Relaxed crystal structures

AlBO3 (P6322), relaxed in r2SCAN:
{"group": "P6_322", "cell": {"a": 4.442, "c": 4.722}, "sites": [["Al", "2c", "1/3", "2/3", 0.25], ["B", "2a", 0, 0, 0], ["O", "6g", 0.3097, 0, 0]]}

GaAl(BO3)2 (R-3), relaxed in r2SCAN:
{"group": "R-3", "cell": {"a": 4.519, "c": 13.969}, "sites": [["Al", "3a", 0, 0, 0], ["Ga", "3b", 0, 0, 0.5], ["B", "6c", 0, 0, 0.2518], ["O", "18f", 0.3092, 0.0094, 0.2518]]}

AlBO3 (C2/m), relaxed in r2SCAN:
{"group": "C2/m", "cell": {"a": 11.393, "b": 2.658, "c": 5.052, "beta": 101.08}, "sites": [["B", "4i", 0.091, 0, 0.7947], ["Al", "4i", 0.351, 0, 0.6917], ["O", "4i", 0.153, 0, 0.0692], ["O", "4i", 0.4803, 0, 0.2497], ["O", "4i", 0.8312, 0, 0.4168]]}

NaAlSi2O6 (C2/c), relaxed in r2SCAN:
{"group": "C2/c", "cell": {"a": 9.431, "b": 8.562, "c": 5.228, "beta": 107.63}, "sites": [["Na", "4e", 0, 0.3005, 0.25], ["Al", "4e", 0, 0.9064, 0.25], ["Si", "8f", 0.2907, 0.0936, 0.2285], ["O", "8f", 0.1092, 0.0763, 0.1285], ["O", "8f", 0.3615, 0.2636, 0.2946], ["O", "8f", 0.3537, 0.0075, 0.0066]]}
